Relaxed structures: Cc Cu2SiSe3(010) on I4/mmm Na3PaF8(110)

1 cell of Cu2SiSe3(010) on 1 of Na3PaF8(110), with [100] along [1-11]; the film is strained by −0.9% and −2.5% in the plane and +1.2% along its normal. The learned potential PET-MAD placed the film on the substrate, for up to three pairs of terminations. DFT then relaxed up to 6 Å on each side of the interface, with the rest of the substrate held and the rest of the film rigid, and the same atoms of each slab alone.

The interface (16 Cu, 40 F, 15 Na, 5 Pa, 24 Se and 8 Si atoms), relaxed in r2SCAN+rVV10:
108
Lattice="6.5617 0 0 -2.1738 6.1912 0 0 0 56" pbc="T T F"
F 3.139 2.163 6.678
F 1.254 4 6.674
Na 1.109 6.176 6.865
F 0.127 2.338 8.419
Pa 2.191 3.081 8.419
F 4.251 3.833 8.419
F 2.089 0.761 8.52
F 2.29 5.417 8.523
Na 4.382 6.183 8.717
F 3.224 2.319 10.242
F 1.161 3.847 10.242
Na 5.474 3.09 10.358
Na 1.109 6.183 10.427
F 5.531 0.772 10.556
F -1.138 5.421 10.559
Pa 0 0 12.371
F 2.08 0.733 12.371
F 0.003 2.205 12.371
Na 2.194 3.096 12.371
F 4.385 3.986 12.371
F 2.308 5.458 12.371
F 5.523 0.736 14.171
F -1.135 5.455 14.171
Na 3.281 0 14.268
Na -1.087 3.096 14.268
F 3.232 2.36 14.364
F 1.156 3.831 14.364
Na 0 0 16.165
F 2.191 0.891 16.165
F 0.115 2.362 16.165
Pa 2.194 3.096 16.165
F 4.273 3.829 16.165
F 2.197 5.301 16.165
F 3.232 2.36 17.965
F 1.156 3.831 17.965
Na 3.281 0 18.062
Na -1.087 3.096 18.062
F 5.523 0.736 18.159
F -1.135 5.455 18.159
F 0.061 2.2 19.95
F 2.322 5.392 19.933
F 2.089 0.669 20.01
Na 2.181 3.092 19.971
F 4.429 3.978 20.014
Pa 4.378 6.187 19.969
F 5.408 0.797 21.636
Na 3.286 0.039 21.923
Na 5.394 3.049 21.949
F -1.23 5.498 21.876
F 3.04 2.404 22.004
F 1.004 3.942 22.1
F 0.198 2.042 23.654
F 2.525 5.326 23.71
Pa 2.05 3.121 23.834
Na -1.861 5.955 23.951
F 2.466 0.932 24.098
F 4.156 3.439 24.094
F 0.812 4.189 25.201
Na 3.871 0.032 25.632
F 5.258 2.035 26.14
Se 4.459 5.103 26.916
Se 2.339 2.19 27.079
Si 4.51 2.858 27.328
Cu 1.826 0.049 28.003
Cu 3.666 5.94 29.009
Se 5.559 2.115 29.174
Cu 1.272 2.8 29.158
Se 1.314 5.209 29.315
Se 4.539 5.274 31.15
Se 2.368 2.025 31.208
Cu 4.59 2.916 31.166
Si 0.156 5.828 31.15
Se 1.307 5.105 33.084
Se 5.623 2.163 33.158
Si 1.224 2.739 33.165
Cu 3.55 5.993 33.196
Se 2.334 2.113 35.019
Cu 0.222 5.942 35.046
Cu 4.588 2.846 35.189
Se 4.529 5.209 35.216
Cu 1.353 2.894 37.034
Se 1.257 5.255 37.078
Si 3.42 5.834 37.07
Se 5.672 2.009 37.152
Se 4.588 5.105 38.999
Se 2.342 2.163 39.073
Si 4.505 2.739 39.08
Cu 0.269 5.993 39.111
Se 5.615 2.113 40.934
Cu 3.503 5.942 40.96
Cu 1.307 2.846 41.104
Se 1.248 5.209 41.131
Cu 4.634 2.894 42.949
Se 4.538 5.255 42.992
Si 0.139 5.834 42.985
Se 2.391 2.009 43.066
Se 1.291 5.11 44.923
Se 5.638 2.167 44.983
Si 1.247 2.739 45.001
Cu 3.562 5.99 45.026
Se 2.365 2.092 46.823
Cu 0.222 5.862 46.99
Cu 4.727 2.7 47.147
Se 4.474 5.164 47.061
Cu 0.801 3.19 48.188
Si 5.225 0.095 48.372
Se 1.21 5.317 49.12
Se 5.608 2.074 49.284

The strained slab of Cc Cu2SiSe3(010) alone (16 Cu, 24 Se and 8 Si atoms), relaxed in r2SCAN+rVV10:
48
Lattice="6.5617 0 0 -2.1738 6.1912 0 0 0 35.84" pbc="T T F"
Se 4.619 5.151 6.687
Se 2.305 2.292 6.909
Si 4.141 3.243 7.744
Cu 1.962 0.144 7.756
Cu 3.606 5.592 8.78
Se 5.556 1.942 8.92
Cu 1.248 2.722 9.023
Se 1.241 5.142 9.169
Cu 4.653 2.841 10.924
Se 4.532 5.219 11.006
Si 0.144 5.801 11.011
Se 2.368 1.985 11.073
Se 1.298 5.069 12.931
Se 5.613 2.127 13.005
Si 1.214 2.704 13.012
Cu 3.54 5.958 13.043
Se 2.324 2.078 14.866
Cu 0.212 5.906 14.893
Cu 4.579 2.811 15.036
Se 4.52 5.174 15.063
Cu 1.343 2.859 16.881
Se 1.248 5.22 16.925
Si 3.41 5.799 16.917
Se 5.662 1.974 16.999
Se 4.579 5.069 18.846
Se 2.332 2.127 18.92
Si 4.495 2.704 18.927
Cu 0.259 5.958 18.958
Se 5.605 2.078 20.781
Cu 3.493 5.906 20.807
Cu 1.298 2.811 20.951
Se 1.239 5.174 20.978
Cu 4.624 2.859 22.796
Se 4.529 5.22 22.84
Si 0.13 5.799 22.832
Se 2.381 1.974 22.913
Se 5.628 2.131 24.83
Si 1.238 2.704 24.848
Se 1.282 5.075 24.77
Cu 3.552 5.955 24.873
Se 2.355 2.057 26.67
Cu 0.212 5.827 26.837
Se 4.464 5.128 26.908
Cu 4.718 2.664 26.994
Cu 0.792 3.155 28.035
Si 5.216 0.06 28.219
Se 1.201 5.282 28.967
Se 5.598 2.039 29.131
